Relaxed crystal structures

TlSb3(N3)12 (P1), relaxed in r2SCAN+rVV10:
{"group": "P1", "cell": {"a": 12.764, "b": 6.907, "c": 6.742, "alpha": 80.59, "beta": 68.27, "gamma": 83.74}, "sites": [["Tl", "1a", 0.0954, 0.4352, 0.2036], ["Sb", "1a", 0.5878, 0.4467, 0.1942], ["Sb", "1a", 0.41, 0.5563, 0.813], ["Sb", "1a", 0.9139, 0.5564, 0.8286], ["N", "1a", 0.0604, 0.3798, 0.8682], ["N", "1a", 0.5632, 0.3905, 0.8611], ["N", "1a", 0.4391, 0.6056, 0.15], ["N", "1a", 0.9251, 0.604, 0.1405], ["N", "1a", 0.0706, 0.6866, 0.4241], ["N", "1a", 0.5598, 0.658, 0.4304], ["N", "1a", 0.4338, 0.3416, 0.5885], ["N", "1a", 0.9619, 0.3349, 0.5374], ["N", "1a", 0.099, 0.8491, 0.3433], ["N", "1a", 0.5921, 0.8233, 0.3642], ["N", "1a", 0.4018, 0.1765, 0.658], ["N", "1a", 0.9265, 0.1708, 0.5962], ["N", "1a", 0.1016, 0.9134, 0.7916], ["N", "1a", 0.6037, 0.9223, 0.8035], ["N", "1a", 0.396, 0.0827, 0.215], ["N", "1a", 0.8945, 0.061, 0.1857], ["N", "1a", 0.1279, 1.0057, 0.2686], ["N", "1a", 0.6238, 0.9778, 0.3041], ["N", "1a", 0.3709, 0.0216, 0.7191], ["N", "1a", 0.8878, 0.0221, 0.6632], ["N", "1a", 0.1359, 0.3383, 0.7054], ["N", "1a", 0.6378, 0.3402, 0.7013], ["N", "1a", 0.3656, 0.6627, 0.3074], ["N", "1a", 0.8538, 0.6547, 0.3026], ["N", "1a", 0.152, 0.7936, 0.8623], ["N", "1a", 0.6479, 0.8012, 0.8845], ["N", "1a", 0.3489, 0.2023, 0.1387], ["N", "1a", 0.854, 0.1856, 0.1018], ["N", "1a", 0.2046, 0.6651, 0.9361], ["N", "1a", 0.6953, 0.6695, 0.9692], ["N", "1a", 0.3002, 0.3336, 0.0562], ["N", "1a", 0.809, 0.3189, 0.0134], ["N", "1a", 0.206, 0.2979, 0.5532], ["N", "1a", 0.7063, 0.294, 0.5499], ["N", "1a", 0.2969, 0.717, 0.4533], ["N", "1a", 0.7924, 0.6995, 0.462]]}

PbSb3(N3)12 (P1), relaxed in r2SCAN+rVV10:
{"group": "P1", "cell": {"a": 12.913, "b": 7.013, "c": 13.704, "alpha": 80.57, "beta": 67.59, "gamma": 82.57}, "sites": [["Pb", "1a", 0.0872, 0.3967, 0.0972], ["Pb", "1a", 0.5933, 0.3662, 0.6141], ["Sb", "1a", 0.574, 0.4589, 0.1004], ["Sb", "1a", 0.1113, 0.4566, 0.5915], ["Sb", "1a", 0.4233, 0.5782, 0.4107], ["Sb", "1a", 0.9106, 0.5206, 0.4263], ["Sb", "1a", 0.4062, 0.5306, 0.9065], ["Sb", "1a", 0.9103, 0.5556, 0.9108], ["N", "1a", 0.07, 0.3839, 0.4193], ["N", "1a", 0.1366, 0.3434, 0.334], ["N", "1a", 0.2014, 0.3023, 0.2555], ["N", "1a", 0.5673, 0.3938, 0.4196], ["N", "1a", 0.6306, 0.3295, 0.3388], ["N", "1a", 0.6918, 0.2682, 0.2642], ["N", "1a", 0.0669, 0.4036, 0.9205], ["N", "1a", 0.1356, 0.3424, 0.8415], ["N", "1a", 0.1998, 0.2853, 0.7671], ["N", "1a", 0.5557, 0.3772, 0.9368], ["N", "1a", 0.6351, 0.3241, 0.8617], ["N", "1a", 0.7093, 0.2733, 0.7913], ["N", "1a", 0.4258, 0.6018, 0.0738], ["N", "1a", 0.347, 0.6587, 0.1488], ["N", "1a", 0.2722, 0.7123, 0.2173], ["N", "1a", 0.9285, 0.6094, 0.0666], ["N", "1a", 0.8487, 0.6461, 0.1452], ["N", "1a", 0.7763, 0.6794, 0.2215], ["N", "1a", 0.446, 0.6072, 0.5746], ["N", "1a", 0.3724, 0.6506, 0.6554], ["N", "1a", 0.3055, 0.6885, 0.7347], ["N", "1a", 0.947, 0.6431, 0.5443], ["N", "1a", 0.8679, 0.6761, 0.6267], ["N", "1a", 0.8018, 0.7065, 0.706], ["N", "1a", -0.0103, 0.6717, 0.2742], ["N", "1a", 0.0307, 0.8276, 0.2465], ["N", "1a", 0.0729, 0.9679, 0.2096], ["N", "1a", 0.5474, 0.6778, 0.2085], ["N", "1a", 0.5869, 0.834, 0.1732], ["N", "1a", 0.6241, 0.9803, 0.1417], ["N", "1a", 0.079, 0.6693, 0.6963], ["N", "1a", 0.1207, 0.8244, 0.6637], ["N", "1a", 0.1575, 0.9712, 0.6368], ["N", "1a", 0.5666, 0.631, 0.7244], ["N", "1a", 0.5905, 0.7929, 0.6864], ["N", "1a", 0.6168, 0.9473, 0.6497], ["N", "1a", 0.4222, 0.3763, 0.2982], ["N", "1a", 0.3959, 0.2119, 0.3326], ["N", "1a", 0.37, 0.057, 0.3633], ["N", "1a", 0.9039, 0.3354, 0.3217], ["N", "1a", 0.877, 0.1732, 0.3631], ["N", "1a", 0.8524, 0.0199, 0.3986], ["N", "1a", 0.4397, 0.3079, 0.7938], ["N", "1a", 0.4051, 0.1476, 0.8278], ["N", "1a", 0.3723, -0.002, 0.8586], ["N", "1a", 0.9468, 0.3565, 0.7819], ["N", "1a", 0.9275, 0.1883, 0.8154], ["N", "1a", 0.9078, 0.031, 0.847], ["N", "1a", 0.2028, 0.6666, 0.4663], ["N", "1a", 0.1548, 0.8126, 0.4376], ["N", "1a", 0.1126, 0.9498, 0.4083], ["N", "1a", 0.7424, 0.6315, 0.4761], ["N", "1a", 0.695, 0.7629, 0.4346], ["N", "1a", 0.6396, 0.8786, 0.4061], ["N", "1a", 0.1979, 0.6611, 1.0083], ["N", "1a", 0.1551, 0.8043, 0.9716], ["N", "1a", 0.116, 0.9409, 0.9369], ["N", "1a", 0.683, 0.661, 0.9798], ["N", "1a", 0.6374, 0.7907, 0.9359], ["N", "1a", 0.5962, 0.911, 0.8934], ["N", "1a", 0.3089, 0.3012, 0.0193], ["N", "1a", 0.3574, 0.178, 0.063], ["N", "1a", 0.401, 0.0641, 0.1066], ["N", "1a", 0.8107, 0.3297, 0.0146], ["N", "1a", 0.8562, 0.2051, 0.0608], ["N", "1a", 0.8952, 0.0879, 0.107], ["N", "1a", 0.3077, 0.3638, 0.5302], ["N", "1a", 0.3535, 0.2248, 0.5682], ["N", "1a", 0.3983, 0.0978, 0.6026], ["N", "1a", 0.8284, 0.314, 0.5542], ["N", "1a", 0.8841, 0.1828, 0.5852], ["N", "1a", 0.9312, 0.0573, 0.6183]]}

Sb4(AsN2)(N3)11 (P1), relaxed in r2SCAN+rVV10:
{"group": "P1", "cell": {"a": 6.679, "b": 14.073, "c": 6.973, "alpha": 82.37, "beta": 65.58, "gamma": 83.12}, "sites": [["As", "1a", 0.3254, 0.491, 0.2611], ["Sb", "1a", 0.1668, 0.2136, 0.1672], ["Sb", "1a", 0.8269, 0.2672, 0.7918], ["Sb", "1a", 0.1686, 0.7343, 0.1937], ["Sb", "1a", 0.8348, 0.7817, 0.8168], ["N", "1a", 0.1087, 0.1882, 0.8303], ["N", "1a", 0.8811, 0.2961, 0.1451], ["N", "1a", 0.1273, 0.3105, 0.4086], ["N", "1a", 0.8633, 0.1658, 0.5673], ["N", "1a", 0.2061, 0.3878, 0.347], ["N", "1a", 0.7973, 0.0863, 0.6344], ["N", "1a", 0.2009, 0.448, 0.8019], ["N", "1a", 0.798, 0.0434, 0.1876], ["N", "1a", 0.7355, 0.0115, 0.6921], ["N", "1a", 0.2663, 0.1662, 0.6714], ["N", "1a", 0.7476, 0.3269, 0.3081], ["N", "1a", 0.2817, 0.3836, 0.867], ["N", "1a", 0.7149, 0.102, 0.1105], ["N", "1a", 0.3731, 0.3149, 0.932], ["N", "1a", 0.6221, 0.1649, 0.033], ["N", "1a", 0.4163, 0.145, 0.526], ["N", "1a", 0.621, 0.3567, 0.459], ["N", "1a", 0.1241, 0.7058, 0.8487], ["N", "1a", 0.8858, 0.8118, 0.1612], ["N", "1a", 0.1262, 0.8304, 0.4318], ["N", "1a", 0.8726, 0.6814, 0.5883], ["N", "1a", 0.1936, 0.9103, 0.3699], ["N", "1a", 0.8046, 0.6017, 0.6557], ["N", "1a", 0.2072, 0.9582, 0.8059], ["N", "1a", 0.8232, 0.5609, 0.2096], ["N", "1a", 0.2584, 0.9846, 0.3154], ["N", "1a", 0.7409, 0.5274, 0.7149], ["N", "1a", 0.2693, 0.6746, 0.692], ["N", "1a", 0.7316, 0.8342, 0.3222], ["N", "1a", 0.2886, 0.8995, 0.8839], ["N", "1a", 0.7363, 0.6176, 0.1325], ["N", "1a", 0.3795, 0.8361, 0.9632], ["N", "1a", 0.6365, 0.6777, 0.0558], ["N", "1a", 0.4069, 0.6451, 0.5468], ["N", "1a", 0.585, 0.856, 0.4696]]}

BiSb4(N2)(N3)11 (P1), relaxed in r2SCAN+rVV10:
{"group": "P1", "cell": {"a": 7.383, "b": 13.491, "c": 7.348, "alpha": 84.05, "beta": 62.15, "gamma": 74.21}, "sites": [["Bi", "1a", 0.4623, 0.5243, -0.011], ["Sb", "1a", 0.1365, 0.2101, 0.1642], ["Sb", "1a", 0.8173, 0.2708, 0.8], ["Sb", "1a", 0.3594, 0.7145, 0.2099], ["Sb", "1a", 0.9003, 0.815, 0.9232], ["N", "1a", 0.0914, 0.1777, 0.8247], ["N", "1a", 0.8399, 0.2896, 0.1796], ["N", "1a", 0.0911, 0.312, 0.4063], ["N", "1a", 0.8834, 0.167, 0.5514], ["N", "1a", 0.1637, 0.3859, 0.3552], ["N", "1a", 0.8396, 0.0848, 0.6075], ["N", "1a", 0.0958, 0.4162, 0.7771], ["N", "1a", 0.798, 0.0292, 0.1321], ["N", "1a", 0.798, 0.0081, 0.6607], ["N", "1a", 0.2622, 0.163, 0.6694], ["N", "1a", 0.7036, 0.3305, 0.3444], ["N", "1a", 0.1832, 0.3698, 0.8642], ["N", "1a", 0.7192, 0.1012, 0.0745], ["N", "1a", 0.2817, 0.3204, 0.9517], ["N", "1a", 0.6274, 0.1776, 0.0191], ["N", "1a", 0.4257, 0.1482, 0.5321], ["N", "1a", 0.573, 0.3693, 0.4963], ["N", "1a", 0.0309, 0.6602, 0.8218], ["N", "1a", 1.0068, 0.7977, 0.1507], ["N", "1a", 0.2041, 0.8374, 0.7134], ["N", "1a", 0.8477, 0.6278, 0.558], ["N", "1a", 0.2431, 0.8976, 0.576], ["N", "1a", 1.2297, 0.4571, 0.3151], ["N", "1a", 0.3332, 0.9753, 0.9264], ["N", "1a", 0.8587, 0.5301, 0.2131], ["N", "1a", 0.2953, 0.9509, 0.4392], ["N", "1a", 0.7218, 0.5991, 0.6878], ["N", "1a", 0.2049, 0.631, 0.6817], ["N", "1a", 0.861, 0.8254, 0.3222], ["N", "1a", 0.4028, 0.8902, 0.9418], ["N", "1a", 0.7661, 0.612, 0.207], ["N", "1a", 0.4903, 0.8003, 0.9433], ["N", "1a", 0.6694, 0.6994, 0.198], ["N", "1a", 0.3694, 0.5975, 0.5499], ["N", "1a", 0.7323, 0.8492, 0.4851]]}

Sb4(AsN2)(N3)11 (P1), no spin, relaxed in r2SCAN+rVV10:
{"group": "P1", "cell": {"a": 7.369, "b": 13.21, "c": 7.278, "alpha": 83.32, "beta": 62.93, "gamma": 74.72}, "sites": [["As", "1a", 0.4662, 0.5218, 0.0329], ["Sb", "1a", 0.1419, 0.2148, 0.1591], ["Sb", "1a", 0.8226, 0.2796, 0.8076], ["Sb", "1a", 0.3577, 0.7014, 0.2157], ["Sb", "1a", 0.9018, 0.8087, 0.9244], ["N", "1a", 0.0947, 0.1796, 0.8273], ["N", "1a", 0.8495, 0.2934, 0.1604], ["N", "1a", 0.1213, 0.3202, 0.3896], ["N", "1a", 0.8872, 0.1785, 0.5526], ["N", "1a", 0.1881, 0.397, 0.3269], ["N", "1a", 0.8392, 0.0946, 0.6075], ["N", "1a", 0.102, 0.4252, 0.7649], ["N", "1a", 0.7898, 0.0281, 0.1311], ["N", "1a", 0.7941, 0.0165, 0.659], ["N", "1a", 0.2584, 0.1573, 0.6688], ["N", "1a", 0.7008, 0.3281, 0.3223], ["N", "1a", 0.191, 0.3769, 0.8518], ["N", "1a", 0.7147, 0.1033, 0.0733], ["N", "1a", 0.2907, 0.3249, 0.9386], ["N", "1a", 0.6266, 0.1833, 0.0171], ["N", "1a", 0.4155, 0.1348, 0.5284], ["N", "1a", 0.5584, 0.3612, 0.4695], ["N", "1a", 0.0597, 0.6525, 0.844], ["N", "1a", 0.9975, 0.7998, 0.1604], ["N", "1a", 0.1931, 0.847, 0.7216], ["N", "1a", 0.8624, 0.6268, 0.563], ["N", "1a", 0.2336, 0.8971, 0.5651], ["N", "1a", 1.2434, 0.4739, 0.2742], ["N", "1a", 0.3396, 0.9729, 0.9378], ["N", "1a", 0.8551, 0.5217, 0.2302], ["N", "1a", 0.2866, 0.942, 0.412], ["N", "1a", 0.7497, 0.5986, 0.7069], ["N", "1a", 0.2351, 0.6278, 0.7083], ["N", "1a", 0.8523, 0.8273, 0.3296], ["N", "1a", 0.3985, 0.8847, 0.951], ["N", "1a", 0.7661, 0.6037, 0.2121], ["N", "1a", 0.4747, 0.7913, 0.9478], ["N", "1a", 0.6722, 0.6913, 0.1905], ["N", "1a", 0.4004, 0.5975, 0.5808], ["N", "1a", 0.724, 0.851, 0.4911]]}

TlSb3(N3)12 (P1), relaxed in r2SCAN+rVV10:
{"group": "P1", "cell": {"a": 10.667, "b": 6.93, "c": 7.392, "alpha": 86.43, "beta": 86.65, "gamma": 80.63}, "sites": [["Tl", "1a", 0.2057, 0.4338, 0.0041], ["Sb", "1a", 0.6821, 0.4471, 0.5118], ["Sb", "1a", 0.8262, 0.5533, 1.0016], ["Sb", "1a", 0.3031, 0.5622, 0.4929], ["N", "1a", 1.0011, 0.3837, 0.8771], ["N", "1a", 0.9937, 0.3314, 0.7244], ["N", "1a", 0.9858, 0.2826, 0.5822], ["N", "1a", 1.0085, 0.6144, 0.145], ["N", "1a", 0.021, 0.6532, 0.2977], ["N", "1a", 0.0401, 0.6891, 0.4422], ["N", "1a", 0.2828, 0.687, 0.1654], ["N", "1a", 0.2723, 0.8505, 0.0982], ["N", "1a", 0.2647, 0.0054, 0.0301], ["N", "1a", 0.2226, 0.3361, 0.3261], ["N", "1a", 0.228, 0.1706, 0.3924], ["N", "1a", 0.2312, 0.0182, 0.4609], ["N", "1a", 0.1943, 0.6863, 0.7722], ["N", "1a", 0.0966, 0.8023, 0.784], ["N", "1a", 1.0034, 0.909, 0.7991], ["N", "1a", 0.3105, 0.3209, 0.7134], ["N", "1a", 0.4055, 0.1961, 0.7083], ["N", "1a", 0.4949, 0.0821, 0.7015], ["N", "1a", 0.4836, 0.3895, 0.3615], ["N", "1a", 0.4744, 0.3493, 0.2074], ["N", "1a", 0.4614, 0.3116, 0.0617], ["N", "1a", 0.5007, 0.6049, 0.6329], ["N", "1a", 0.5073, 0.6642, 0.7836], ["N", "1a", 0.5158, 0.7186, 0.9232], ["N", "1a", 0.775, 0.6559, 0.6429], ["N", "1a", 0.7753, 0.8195, 0.5738], ["N", "1a", 0.7782, 0.9734, 0.512], ["N", "1a", 0.7271, 0.3461, 0.8581], ["N", "1a", 0.7249, 0.182, 0.9245], ["N", "1a", 0.7205, 0.0283, 0.9866], ["N", "1a", 0.6701, 0.6618, 0.2838], ["N", "1a", 0.5842, 0.8007, 0.2895], ["N", "1a", 0.5037, 0.9302, 0.2918], ["N", "1a", 0.8301, 0.3345, 0.2222], ["N", "1a", 0.9167, 0.1962, 0.2168], ["N", "1a", 0.997, 0.0668, 0.2147]]}

TlSb3(N3)12 (P1), relaxed in r2SCAN+rVV10:
{"group": "P1", "cell": {"a": 6.35, "b": 13.944, "c": 6.647, "alpha": 81.06, "beta": 69.87, "gamma": 84.51}, "sites": [["Tl", "1a", 0.1726, 0.2208, 0.2193], ["Sb", "1a", 0.7877, 0.2826, 0.8504], ["Sb", "1a", 0.1826, 0.724, 0.1919], ["Sb", "1a", 0.8256, 0.775, 0.8081], ["N", "1a", 0.1001, 0.1885, 0.9013], ["N", "1a", 0.2531, 0.1702, 0.7403], ["N", "1a", 0.3924, 0.1532, 0.5861], ["N", "1a", 0.8374, 0.3157, 0.1417], ["N", "1a", 0.6979, 0.337, 0.3081], ["N", "1a", 0.5817, 0.3559, 0.4713], ["N", "1a", 0.1139, 0.3383, 0.4537], ["N", "1a", 0.1825, 0.4179, 0.3757], ["N", "1a", 0.2495, 0.4939, 0.3059], ["N", "1a", 0.9052, 0.1629, 0.5429], ["N", "1a", 0.8387, 0.0813, 0.6006], ["N", "1a", 0.7642, 0.0068, 0.6682], ["N", "1a", 0.4161, 0.3391, 0.9714], ["N", "1a", 0.3208, 0.4045, 0.8882], ["N", "1a", 0.2229, 0.4643, 0.8155], ["N", "1a", 0.5783, 0.163, 0.0502], ["N", "1a", 0.6742, 0.0936, 0.1242], ["N", "1a", 0.7638, 0.0291, 0.1917], ["N", "1a", 0.124, 0.6956, 0.858], ["N", "1a", 0.2717, 0.6704, 0.7001], ["N", "1a", 0.4088, 0.6466, 0.5525], ["N", "1a", 0.882, 0.8032, 0.1446], ["N", "1a", 0.7322, 0.826, 0.3034], ["N", "1a", 0.5928, 0.8478, 0.4519], ["N", "1a", 0.133, 0.8312, 0.4233], ["N", "1a", 0.185, 0.9141, 0.352], ["N", "1a", 0.2366, 0.9922, 0.2867], ["N", "1a", 0.8751, 0.6692, 0.5767], ["N", "1a", 0.8187, 0.5867, 0.6485], ["N", "1a", 0.7624, 0.5095, 0.714], ["N", "1a", 0.3887, 0.8336, 0.9592], ["N", "1a", 0.2934, 0.8979, 0.8719], ["N", "1a", 0.2068, 0.9577, 0.7872], ["N", "1a", 0.6158, 0.6672, 0.0411], ["N", "1a", 0.7089, 0.602, 0.1288], ["N", "1a", 0.793, 0.5415, 0.2141]]}

NbSb3(N3)12 (P1), no spin, relaxed in r2SCAN+rVV10:
{"group": "P1", "cell": {"a": 10.288, "b": 7.322, "c": 7.335, "alpha": 83.12, "beta": 87.91, "gamma": 75.56}, "sites": [["Nb", "1a", 0.22, 0.3701, 0.0098], ["Sb", "1a", 0.681, 0.4471, 0.4778], ["Sb", "1a", 0.8247, 0.5453, 0.9725], ["Sb", "1a", 0.3031, 0.6016, 0.5215], ["N", "1a", 1.0168, 0.3672, 0.8758], ["N", "1a", 1.0049, 0.3017, 0.7329], ["N", "1a", 0.9898, 0.2446, 0.6009], ["N", "1a", 1.0492, 0.5691, 0.1267], ["N", "1a", 0.0393, 0.599, 0.2843], ["N", "1a", 0.029, 0.6273, 0.435], ["N", "1a", 0.2645, 0.8087, 0.1527], ["N", "1a", 0.2673, 0.9473, 0.0646], ["N", "1a", 0.2725, 0.0863, -0.0364], ["N", "1a", 0.1856, 0.2342, 0.2774], ["N", "1a", 0.2233, 0.1074, 0.3943], ["N", "1a", 0.2533, -0.0083, 0.518], ["N", "1a", 0.1966, 0.6428, 0.8207], ["N", "1a", 0.1004, 0.7775, 0.829], ["N", "1a", 1.0096, 0.9015, 0.839], ["N", "1a", 0.3228, 0.3415, 0.7134], ["N", "1a", 0.4192, 0.2086, 0.6921], ["N", "1a", 0.5084, 0.0852, 0.6745], ["N", "1a", 0.4808, 0.4499, 0.3576], ["N", "1a", 0.4791, 0.3989, 0.1975], ["N", "1a", 0.372, 0.4063, 0.1164], ["N", "1a", 0.4875, 0.6299, 0.6302], ["N", "1a", 0.4949, 0.6862, 0.7785], ["N", "1a", 0.5105, 0.7353, 0.9149], ["N", "1a", 0.7748, 0.6501, 0.6587], ["N", "1a", 0.7791, 0.8095, 0.5952], ["N", "1a", 0.7831, 0.9583, 0.5327], ["N", "1a", 0.7266, 0.3547, 0.8663], ["N", "1a", 0.7201, 0.2009, 0.9434], ["N", "1a", 0.7097, 0.0551, 1.0059], ["N", "1a", 0.6762, 0.6835, 0.2807], ["N", "1a", 0.5856, 0.8263, 0.284], ["N", "1a", 0.5041, 0.9639, 0.2786], ["N", "1a", 0.8309, 0.3403, 0.234], ["N", "1a", 0.9039, 0.1802, 0.237], ["N", "1a", 0.9726, 0.0324, 0.2381]]}

Sb4(AsN2)(N3)11 (P1), relaxed in r2SCAN+rVV10:
{"group": "P1", "cell": {"a": 6.529, "b": 14.038, "c": 6.96, "alpha": 86.13, "beta": 66.82, "gamma": 86.86}, "sites": [["As", "1a", 0.2015, 0.4761, 0.8505], ["Sb", "1a", 0.1876, 0.215, 0.2083], ["Sb", "1a", 0.844, 0.2682, 0.8429], ["Sb", "1a", 0.1376, 0.7324, 0.1754], ["Sb", "1a", 0.796, 0.7841, 0.8017], ["N", "1a", 0.1349, 0.1888, 0.8622], ["N", "1a", 0.9047, 0.2932, 0.1769], ["N", "1a", 0.1555, 0.3175, 0.4409], ["N", "1a", 0.8739, 0.1698, 0.598], ["N", "1a", 0.2126, 0.3992, 0.3836], ["N", "1a", 0.8054, 0.0897, 0.6538], ["N", "1a", 0.8091, 0.0415, 0.2022], ["N", "1a", 0.2637, 0.4765, 0.34], ["N", "1a", 0.7397, 0.0145, 0.7024], ["N", "1a", 0.2799, 0.1644, 0.6989], ["N", "1a", 0.7587, 0.323, 0.3348], ["N", "1a", 0.3295, 0.3841, 0.9228], ["N", "1a", 0.7283, 0.0998, 0.1312], ["N", "1a", 0.4154, 0.3145, 0.9772], ["N", "1a", 0.6373, 0.1621, 0.0604], ["N", "1a", 0.4162, 0.141, 0.5468], ["N", "1a", 0.6205, 0.3507, 0.4805], ["N", "1a", 0.0845, 0.7063, 0.8246], ["N", "1a", 0.8532, 0.8094, 0.1469], ["N", "1a", 0.1093, 0.8327, 0.4112], ["N", "1a", 0.8345, 0.6856, 0.5563], ["N", "1a", 0.1875, 0.9113, 0.3519], ["N", "1a", 0.7988, 0.6018, 0.6124], ["N", "1a", 0.1903, 0.9565, 0.8059], ["N", "1a", 0.7486, 0.5587, 0.175], ["N", "1a", 0.2618, 0.9847, 0.3008], ["N", "1a", 0.7663, 0.5233, 0.6621], ["N", "1a", 0.2382, 0.6864, 0.6627], ["N", "1a", 0.7108, 0.8375, 0.3085], ["N", "1a", 0.2678, 0.8974, 0.8778], ["N", "1a", 0.6743, 0.6165, 0.0967], ["N", "1a", 0.3552, 0.8335, 0.9496], ["N", "1a", 0.5878, 0.6781, 0.0191], ["N", "1a", 0.3841, 0.6653, 0.5146], ["N", "1a", 0.5773, 0.8641, 0.4584]]}

Sb3(AsN2)(N3)8 (P-1), relaxed in r2SCAN+rVV10:
{"group": "P-1", "cell": {"a": 6.874, "b": 21.046, "c": 7.015, "alpha": 80.62, "beta": 65.67, "gamma": 77.51}, "sites": [["As", "2i", 0.4438, 0.152, 0.1081], ["Sb", "2i", 0.7413, 0.0509, 0.9297], ["Sb", "2i", 0.2358, 0.3211, 0.2116], ["Sb", "2i", 0.8895, 0.3561, 0.8446], ["N", "2i", 0.9074, 0.048, 0.1401], ["N", "2i", 0.8017, 0.0706, 0.3082], ["N", "2i", 0.705, 0.0923, 0.4656], ["N", "2i", 0.1758, 0.0611, 0.4254], ["N", "2i", 0.2777, 0.096, 0.3069], ["N", "2i", 0.415, 0.0252, 0.8571], ["N", "2i", 0.3067, 0.0735, 0.8073], ["N", "2i", 0.2182, 0.121, 0.7572], ["N", "2i", 0.1833, 0.3019, 0.8679], ["N", "2i", 0.9437, 0.3752, 0.1792], ["N", "2i", 0.1762, 0.3865, 0.4491], ["N", "2i", 0.9372, 0.2895, 0.6132], ["N", "2i", 0.2208, 0.441, 0.3858], ["N", "2i", 0.8618, 0.2394, 0.6812], ["N", "2i", 0.2275, 0.4707, 0.817], ["N", "2i", 0.9032, 0.2111, 0.2433], ["N", "2i", 0.2631, 0.492, 0.33], ["N", "2i", 0.7903, 0.1926, 0.7419], ["N", "2i", 0.3201, 0.2769, 0.7117], ["N", "2i", 0.781, 0.3873, 0.3364], ["N", "2i", 0.3162, 0.4313, 0.8979], ["N", "2i", 0.8084, 0.2486, 0.1637], ["N", "2i", 0.4168, 0.3891, 0.9792], ["N", "2i", 0.7041, 0.2892, 0.0818], ["N", "2i", 0.4498, 0.2533, 0.5681], ["N", "2i", 0.6247, 0.3992, 0.4781]]}

Sb4(AsN2)(N3)11 (P1), no spin, relaxed in r2SCAN+rVV10:
{"group": "P1", "cell": {"a": 6.683, "b": 14.085, "c": 6.981, "alpha": 82.37, "beta": 65.56, "gamma": 83.08}, "sites": [["As", "1a", 0.3256, 0.4909, 0.2623], ["Sb", "1a", 0.1661, 0.2139, 0.1684], ["Sb", "1a", 0.8267, 0.267, 0.7928], ["Sb", "1a", 0.1685, 0.7344, 0.1935], ["Sb", "1a", 0.8348, 0.7814, 0.8167], ["N", "1a", 0.1086, 0.1884, 0.8313], ["N", "1a", 0.8802, 0.296, 0.1465], ["N", "1a", 0.1263, 0.3109, 0.4094], ["N", "1a", 0.8634, 0.1659, 0.5682], ["N", "1a", 0.2059, 0.3879, 0.3479], ["N", "1a", 0.7975, 0.0864, 0.6355], ["N", "1a", 0.2014, 0.4483, 0.803], ["N", "1a", 0.7969, 0.0434, 0.1891], ["N", "1a", 0.7356, 0.0117, 0.6937], ["N", "1a", 0.266, 0.1664, 0.6724], ["N", "1a", 0.7473, 0.3271, 0.3093], ["N", "1a", 0.2814, 0.3837, 0.8683], ["N", "1a", 0.7146, 0.102, 0.1114], ["N", "1a", 0.3724, 0.315, 0.9332], ["N", "1a", 0.6222, 0.1649, 0.0336], ["N", "1a", 0.4156, 0.1453, 0.5267], ["N", "1a", 0.6212, 0.3571, 0.46], ["N", "1a", 0.1239, 0.7055, 0.849], ["N", "1a", 0.8861, 0.8121, 0.1612], ["N", "1a", 0.1267, 0.8301, 0.4317], ["N", "1a", 0.8722, 0.6814, 0.5885], ["N", "1a", 0.1933, 0.9101, 0.3702], ["N", "1a", 0.8047, 0.6017, 0.6553], ["N", "1a", 0.2078, 0.9583, 0.806], ["N", "1a", 0.8228, 0.561, 0.2099], ["N", "1a", 0.2569, 0.9846, 0.3165], ["N", "1a", 0.7419, 0.5273, 0.7135], ["N", "1a", 0.2693, 0.6748, 0.6918], ["N", "1a", 0.7316, 0.8342, 0.3223], ["N", "1a", 0.2887, 0.8995, 0.884], ["N", "1a", 0.7363, 0.6177, 0.1326], ["N", "1a", 0.3794, 0.836, 0.9632], ["N", "1a", 0.6368, 0.6777, 0.0558], ["N", "1a", 0.4071, 0.6461, 0.546], ["N", "1a", 0.5846, 0.8554, 0.4698]]}

Sb3(AsN2)(N3)8 (P-1), relaxed in r2SCAN+rVV10:
{"group": "P-1", "cell": {"a": 6.765, "b": 21.079, "c": 7.012, "alpha": 82.18, "beta": 64.84, "gamma": 82.12}, "sites": [["As", "2i", 0.3378, 0.323, 0.2226], ["Sb", "2i", 0.153, 0.1409, 0.1553], ["Sb", "2i", 0.8099, 0.1778, 0.7868], ["Sb", "2i", 0.1628, 0.485, 0.191], ["N", "2i", 0.0898, 0.124, 0.8226], ["N", "2i", 0.8677, 0.1969, 0.14], ["N", "2i", 0.1206, 0.2071, 0.3915], ["N", "2i", 0.853, 0.1117, 0.5571], ["N", "2i", 0.2073, 0.2566, 0.3238], ["N", "2i", 0.7913, 0.0583, 0.6231], ["N", "2i", 0.184, 0.2961, 0.7844], ["N", "2i", 0.783, 0.029, 0.1815], ["N", "2i", 0.7336, 0.0082, 0.6799], ["N", "2i", 0.2526, 0.1113, 0.664], ["N", "2i", 0.7393, 0.2193, 0.3032], ["N", "2i", 0.2646, 0.2529, 0.8493], ["N", "2i", 0.7013, 0.0683, 0.1041], ["N", "2i", 0.3566, 0.2069, 0.9133], ["N", "2i", 0.6086, 0.1104, 0.0267], ["N", "2i", 0.4089, 0.0989, 0.5206], ["N", "2i", 0.6167, 0.241, 0.4535], ["N", "2i", 0.1224, 0.4647, 0.8409], ["N", "2i", 0.272, 0.4461, 0.6813], ["N", "2i", 0.4137, 0.4284, 0.5338], ["N", "2i", 0.8801, 0.4498, 0.5748], ["N", "2i", 0.8113, 0.3968, 0.638], ["N", "2i", 0.7462, 0.3477, 0.6939], ["N", "2i", 0.6382, 0.4457, 0.0443], ["N", "2i", 0.7375, 0.4062, 0.1231], ["N", "2i", 0.8247, 0.3691, 0.2017]]}
